Relaxed surfaces of Sc7In3S12 (P-1)

Miller indices refer to the conventional cell with roughly a = 6.3 Å, b = 6.3 Å, c = 13.6 Å, alpha = 94.6°, beta = 94.3°, gamma = 120.0°. A slab's termination, or an adsorbate's site, needn't be the most stable one. Unless it was free, the lattice is the bulk crystal's, which may come from another functional.

A (001) slab (6 In, 24 S and 14 Sc atoms), relaxed in PBEsol:
44
Lattice="6.3533 0 0 -0.0015 11.0064 0 0 0 28.125" pbc="T T F"
In 4.277 0.107 7.844
In 1.057 9.144 7.819
In 1.013 5.405 7.855
S 2.1 7.344 9.644
S 5.283 1.818 9.665
S 2.113 3.672 9.682
S 5.301 5.506 9.693
S 5.289 9.182 9.672
S 2.115 10.98 9.664
Sc 6.333 0.015 11.124
Sc 3.174 1.853 11.097
Sc 0.01 3.68 11.092
Sc 3.196 5.471 11.102
Sc 6.34 7.314 11.124
Sc 3.167 9.174 11.146
S 4.243 0.044 12.557
S 1.007 1.834 12.557
S 4.254 3.62 12.554
S 1.094 5.544 12.553
S 4.18 7.333 12.555
S 1.079 9.128 12.56
Sc 5.293 1.833 14.063
Sc 2.115 7.336 14.063
S 6.331 0.046 15.571
S 3.225 1.832 15.568
S 6.342 3.622 15.569
S 3.152 5.544 15.565
S 0.05 7.34 15.57
S 3.137 9.128 15.572
Sc 1.058 1.813 17.028
Sc 4.253 3.651 17.001
Sc 1.063 5.498 16.979
Sc 4.244 7.359 17.001
Sc 1.034 9.202 17.023
Sc 4.22 10.993 17.033
S 5.282 9.166 18.432
S 2.118 11 18.443
S 5.302 1.848 18.46
S 2.115 3.692 18.461
S 5.295 5.49 18.453
S 2.13 7.328 18.481
In 6.309 3.559 20.282
In 3.174 5.528 20.306
In 3.217 9.267 20.27

A (111) slab (12 In, 48 S and 28 Sc atoms), relaxed in PBEsol with the first 29 atoms held:
88
Lattice="11.0041 0 0 5.5006 14.2457 0 0 0 26.7418" pbc="T T F"
S 5.5 12.515 11.427
S 9.209 12.486 11.496
S 12.795 12.486 11.497
Sc 11.002 10.703 11.896
S 9.208 8.919 12.295
S 12.794 8.919 12.296
S 5.499 8.891 12.365
Sc 3.659 7.181 12.765
Sc 7.339 7.182 12.765
Sc 11.001 7.181 12.775
S 5.498 5.419 13.207
S 9.17 5.452 13.214
S 12.833 5.451 13.216
In 7.34 2.935 13.349
In 3.66 3.043 13.393
In 11.002 2.989 13.371
S 1.83 0.527 13.528
S 9.172 0.528 13.526
S 5.503 0.56 13.535
Sc 5.5 13.043 13.967
Sc 9.162 13.042 13.977
Sc 12.841 13.043 13.977
S 7.293 11.305 14.446
S 11.002 11.334 14.377
S 14.711 11.305 14.446
Sc 5.499 9.522 14.846
S 3.706 7.738 15.245
S 7.292 7.738 15.245
S 11.001 7.71 15.315
In 7.356 4.609 6.695
S 1.851 2.744 7.562
S 5.535 2.849 7.643
S 9.135 2.764 7.555
Sc 3.682 1.212 8.234
Sc 7.305 1.197 8.262
Sc 11.025 1.254 8.252
S 7.259 13.632 8.531
S 14.759 13.636 8.527
S 10.992 13.76 8.511
S 7.228 9.976 9.054
S 14.761 9.984 9.071
Sc 5.492 11.784 9.088
S 11.002 10.09 9.478
Sc 5.49 8.437 9.934
Sc 9.147 8.501 9.893
Sc 12.856 8.487 9.896
In 1.837 4.089 9.954
In 5.456 4.278 10.227
In 9.242 4.299 10.18
S 3.659 6.705 10.236
S 7.34 6.683 10.216
S 10.987 6.729 10.175
S 3.649 1.731 10.641
S 7.355 1.736 10.655
S 11.01 1.733 10.665
Sc 7.365 14.207 11.012
Sc 11.003 14.214 10.968
Sc 14.64 14.214 11.03
Sc 5.492 6.007 15.725
Sc 9.14 6.014 15.681
Sc 12.873 6.014 15.683
S 11.011 4.267 16.133
S 7.354 4.247 16.156
S 3.637 4.269 16.18
In 1.789 1.41 16.371
In 5.539 1.675 16.435
S 9.158 13.519 16.526
S 12.846 13.536 16.53
In 9.165 1.902 16.586
S 5.515 13.488 16.592
Sc 7.359 11.684 16.849
Sc 14.632 11.718 16.842
Sc 11.023 11.785 16.795
S 5.489 10.14 17.283
Sc 11 8.449 17.633
S 9.281 10.271 17.718
S 12.744 10.253 17.679
S 5.548 6.534 18.22
S 9.228 6.628 18.223
S 12.773 6.679 18.198
Sc 7.303 4.833 18.527
Sc 3.719 4.929 18.536
Sc 11.008 4.861 18.501
S 5.462 3.263 19.211
S 9.213 3.267 19.216
In 3.611 1.392 19.533
S 1.849 3.533 19.613
In 11.098 1.415 19.728

A (010) slab (12 In, 48 S and 28 Sc atoms), relaxed in PBEsol:
88
Lattice="12.7077 0 0 1.0574 13.3517 0 0 0 25.801" pbc="T T F"
In 1.93 6.868 7.487
S 6.227 4.672 7.622
S 12.623 4.823 7.695
S 2.262 2.032 8.143
S 8.667 2.053 8.116
Sc 4.232 3.45 8.245
Sc 10.593 3.513 8.234
S 5.134 12.291 8.576
S 11.491 12.283 8.57
S 1.218 9.497 8.874
S 7.53 9.58 8.9
In 5.45 6.862 8.967
Sc 3.204 10.92 9.085
Sc 9.521 10.952 9.091
In 11.597 6.899 9.272
Sc 7.399 3.646 9.624
S 9.503 5.145 9.624
S 3.135 5.169 9.583
Sc 1.062 3.641 9.678
S 5.282 2.199 10.02
S 11.644 2.221 9.985
Sc 3.174 0.724 10.107
Sc 9.541 0.743 10.089
S 2.126 12.632 10.41
S 8.488 12.672 10.44
Sc 6.374 11.183 10.493
Sc 12.708 11.169 10.476
In 8.383 7.911 10.919
S 4.259 9.733 10.891
S 10.595 9.754 10.89
In 2.075 7.886 11.06
S 6.324 5.307 11.326
S 12.7 5.312 11.366
S 2.123 2.469 11.704
S 8.473 2.466 11.677
Sc 4.245 3.877 11.702
Sc 10.594 3.888 11.683
S 5.278 12.885 12.133
S 11.65 12.874 12.116
Sc 3.175 11.499 12.502
Sc 9.523 11.51 12.528
S 1.042 10.074 12.577
S 7.415 10.079 12.588
In 5.363 7.771 12.852
In 11.583 7.849 12.949
S 3.196 5.546 13.224
S 9.531 5.541 13.213
Sc 1.063 4.121 13.299
Sc 7.423 4.11 13.273
S 5.296 2.747 13.685
S 11.668 2.736 13.668
Sc 6.352 11.733 14.118
Sc 12.701 11.743 14.099
S 2.115 13.152 14.097
S 8.473 13.154 14.124
S 4.246 10.308 14.435
S 10.622 10.314 14.475
In 2.164 7.734 14.741
S 6.351 5.866 14.911
S 12.687 5.887 14.91
In 8.563 7.71 14.882
Sc 10.572 4.437 15.308
Sc 4.238 4.451 15.325
S 8.458 2.949 15.361
S 2.112 2.988 15.391
Sc 6.348 1.526 15.712
Sc 12.715 1.544 15.694
S 4.245 0.048 15.816
S 10.607 0.069 15.781
Sc 3.177 11.979 16.123
S 1.103 10.451 16.218
S 7.443 10.475 16.177
Sc 9.547 11.974 16.177
In 5.349 8.722 16.529
Sc 1.035 4.7 16.716
Sc 7.425 4.669 16.71
In 11.496 8.758 16.834
S 9.416 6.04 16.901
S 3.021 6.124 16.927
S 5.455 3.338 17.231
S 11.812 3.329 17.225
Sc 6.353 12.107 17.567
Sc 12.714 12.171 17.556
S 0.919 0.237 17.658
S 7.222 0.216 17.685
S 4.323 10.798 18.106
S 10.719 10.949 18.179
In 2.308 8.752 18.314
